Relaxed structures: Cd(0001) on Al-ended Ti3AlC2(0001) (312 MAX structure)

The metal film is strained to fit the substrate, and the learned potential PET-MAD placed it. DFT then relaxed the substrate's upper half and the film's two nearest planes, with the rest of the film rigid.

The interface (14 Al, 28 C, 28 Cd and 42 Ti atoms), relaxed in r2SCAN+rVV10:
112
Lattice="1.532 -7.9603 0 7.6598 -2.6534 0 0 0 37.7563" pbc="T T F"
Ti 6.128 -8.845 5.5
Ti 1.532 -6.191 5.5
Ti 4.596 -6.191 5.5
Ti 7.66 -6.191 5.5
Ti 3.064 -3.538 5.5
Ti 6.128 -3.538 5.5
Ti 1.532 -0.884 5.5
C 7.66 -9.729 6.523
C 3.064 -7.076 6.523
C 6.128 -7.076 6.523
C 1.532 -4.423 6.523
C 4.596 -4.423 6.523
C 7.66 -4.423 6.523
C 3.064 -1.769 6.523
Ti 4.596 -7.961 7.852
Ti 7.66 -7.961 7.852
Ti 3.064 -5.307 7.852
Ti 6.128 -5.307 7.852
Ti 1.532 -2.654 7.852
Ti 4.596 -2.654 7.852
Ti 0 0 7.852
C 6.128 -8.845 9.13
C 1.532 -6.192 9.13
C 4.596 -6.192 9.13
C 7.66 -6.192 9.13
C 3.064 -3.538 9.13
C 6.128 -3.538 9.13
C 1.532 -0.885 9.13
Ti 7.659 -9.73 10.205
Ti 3.064 -7.076 10.205
Ti 6.127 -7.076 10.205
Ti 1.532 -4.423 10.205
Ti 4.596 -4.423 10.205
Ti 7.659 -4.423 10.205
Ti 3.064 -1.769 10.205
Al 4.596 -7.96 12.492
Al 7.66 -7.96 12.492
Al 3.064 -5.307 12.492
Al 6.128 -5.307 12.492
Al 1.532 -2.653 12.492
Al 4.596 -2.653 12.492
Al 0 0 12.492
Ti 7.658 -9.732 14.786
Ti 3.063 -7.079 14.786
Ti 6.126 -7.079 14.786
Ti 1.531 -4.426 14.786
Ti 4.595 -4.426 14.786
Ti 7.658 -4.426 14.786
Ti 3.062 -1.772 14.786
C 6.127 -8.848 15.862
C 1.531 -6.195 15.862
C 4.596 -6.195 15.863
C 7.659 -6.194 15.863
C 3.063 -3.541 15.862
C 6.127 -3.542 15.863
C 1.531 -0.888 15.862
Ti 4.597 -7.965 17.153
Ti 7.659 -7.963 17.153
Ti 3.064 -5.312 17.151
Ti 6.128 -5.312 17.157
Ti 1.53 -2.657 17.153
Ti 4.595 -2.659 17.153
Ti 7.657 -2.659 17.152
C 7.657 -9.736 18.44
C 3.065 -7.081 18.438
C 6.131 -7.078 18.448
C 1.53 -4.424 18.44
C 4.596 -4.431 18.447
C 7.655 -4.426 18.448
C 3.063 -1.773 18.443
Ti 6.131 -8.849 19.519
Ti 1.532 -6.197 19.509
Ti 4.593 -6.204 19.525
Ti 7.664 -6.194 19.531
Ti 3.063 -3.546 19.516
Ti 6.122 -3.541 19.528
Ti 1.528 -0.887 19.516
Al 9.175 -10.575 21.728
Al 7.705 -7.985 21.732
Al 3.034 -5.334 21.724
Al 4.563 -8.048 21.755
Al 6.102 -5.324 21.767
Al 1.607 -2.641 21.752
Al 4.55 -2.605 21.76
Cd 7.816 -5.75 24.136
Cd 4.946 -6.681 24.173
Cd 5.547 -3.737 24.169
Cd 3.033 -1.852 24.195
Cd 7.409 -8.735 24.333
Cd 2.212 -7.917 24.354
Cd 2.555 -4.873 24.357
Cd 3.94 -8.172 26.788
Cd 6.763 -7.032 26.771
Cd 4.372 -5.14 26.788
Cd 7.207 -4.022 26.78
Cd 1.943 -3.232 26.778
Cd 4.789 -2.126 26.782
Cd 1.511 -6.283 26.853
Cd 7.417 -8.685 29.364
Cd 2.165 -7.927 29.364
Cd 5.01 -6.79 29.364
Cd 7.855 -5.652 29.364
Cd 2.603 -4.894 29.364
Cd 5.448 -3.757 29.364
Cd 3.04 -1.862 29.364
Cd 3.916 -8.179 32.149
Cd 6.761 -7.042 32.149
Cd 1.508 -6.284 32.149
Cd 4.354 -5.147 32.149
Cd 7.199 -4.01 32.149
Cd 1.946 -3.252 32.149
Cd 4.791 -2.115 32.149

The substrate's slab alone (14 Al, 28 C and 42 Ti atoms), relaxed in r2SCAN+rVV10:
84
Lattice="1.532 -7.9603 0 7.6598 -2.6534 0 0 0 37.7563" pbc="T T F"
Ti 6.128 -8.845 5.5
Ti 1.532 -6.191 5.5
Ti 4.596 -6.191 5.5
Ti 7.66 -6.191 5.5
Ti 3.064 -3.538 5.5
Ti 6.128 -3.538 5.5
Ti 1.532 -0.884 5.5
C 7.66 -9.729 6.523
C 3.064 -7.076 6.523
C 6.128 -7.076 6.523
C 1.532 -4.423 6.523
C 4.596 -4.423 6.523
C 7.66 -4.423 6.523
C 3.064 -1.769 6.523
Ti 4.596 -7.961 7.852
Ti 7.66 -7.961 7.852
Ti 3.064 -5.307 7.852
Ti 6.128 -5.307 7.852
Ti 1.532 -2.654 7.852
Ti 4.596 -2.654 7.852
Ti 0 0 7.852
C 6.128 -8.845 9.13
C 1.532 -6.192 9.13
C 4.596 -6.192 9.13
C 7.66 -6.192 9.13
C 3.064 -3.538 9.13
C 6.128 -3.538 9.13
C 1.532 -0.885 9.13
Ti 7.659 -9.73 10.205
Ti 3.064 -7.076 10.205
Ti 6.127 -7.076 10.205
Ti 1.532 -4.423 10.205
Ti 4.596 -4.423 10.205
Ti 7.659 -4.423 10.205
Ti 3.064 -1.769 10.205
Al 4.596 -7.96 12.492
Al 7.66 -7.96 12.492
Al 3.064 -5.307 12.492
Al 6.128 -5.307 12.492
Al 1.532 -2.653 12.492
Al 4.596 -2.653 12.492
Al 0 0 12.492
Ti 7.66 -9.729 14.775
Ti 3.064 -7.076 14.775
Ti 6.128 -7.076 14.775
Ti 1.532 -4.423 14.775
Ti 4.596 -4.423 14.775
Ti 7.66 -4.423 14.775
Ti 3.064 -1.769 14.775
C 6.128 -8.845 15.848
C 1.532 -6.191 15.848
C 4.596 -6.191 15.848
C 7.66 -6.191 15.848
C 3.064 -3.538 15.848
C 6.128 -3.538 15.848
C 1.532 -0.884 15.848
Ti 4.596 -7.96 17.145
Ti 7.66 -7.96 17.145
Ti 3.064 -5.307 17.145
Ti 6.128 -5.307 17.145
Ti 1.532 -2.653 17.145
Ti 4.596 -2.653 17.145
Ti 0 0 17.145
C 7.66 -9.729 18.424
C 3.064 -7.076 18.424
C 6.128 -7.076 18.424
C 1.532 -4.423 18.424
C 4.596 -4.423 18.424
C 7.66 -4.423 18.424
C 3.064 -1.769 18.424
Ti 6.128 -8.845 19.513
Ti 1.532 -6.191 19.513
Ti 4.596 -6.191 19.513
Ti 7.66 -6.191 19.513
Ti 3.064 -3.538 19.513
Ti 6.128 -3.538 19.513
Ti 1.532 -0.884 19.513
Al 4.596 -7.96 21.748
Al 7.659 -7.96 21.748
Al 3.064 -5.307 21.748
Al 6.127 -5.307 21.748
Al 1.532 -2.653 21.748
Al 4.596 -2.653 21.748
Al 0 0 21.748

The strained film alone (28 Cd atoms), relaxed in r2SCAN+rVV10:
28
Lattice="1.532 -7.9603 0 7.6598 -2.6534 0 0 0 37.7563" pbc="T T F"
Cd 7.412 -8.687 24.257
Cd 2.16 -7.929 24.257
Cd 5.005 -6.792 24.257
Cd 7.85 -5.654 24.257
Cd 2.597 -4.896 24.257
Cd 5.442 -3.759 24.257
Cd 3.035 -1.864 24.257
Cd 3.925 -8.177 26.931
Cd 6.771 -7.04 26.931
Cd 1.518 -6.282 26.931
Cd 4.363 -5.145 26.931
Cd 7.208 -4.008 26.931
Cd 1.956 -3.25 26.931
Cd 4.801 -2.112 26.931
Cd 7.417 -8.688 29.535
Cd 2.165 -7.93 29.535
Cd 5.01 -6.793 29.535
Cd 7.855 -5.655 29.535
Cd 2.603 -4.897 29.535
Cd 5.448 -3.76 29.535
Cd 3.04 -1.865 29.535
Cd 3.916 -8.182 32.32
Cd 6.761 -7.045 32.32
Cd 1.508 -6.287 32.32
Cd 4.354 -5.15 32.32
Cd 7.199 -4.013 32.32
Cd 1.946 -3.255 32.32
Cd 4.791 -2.117 32.32
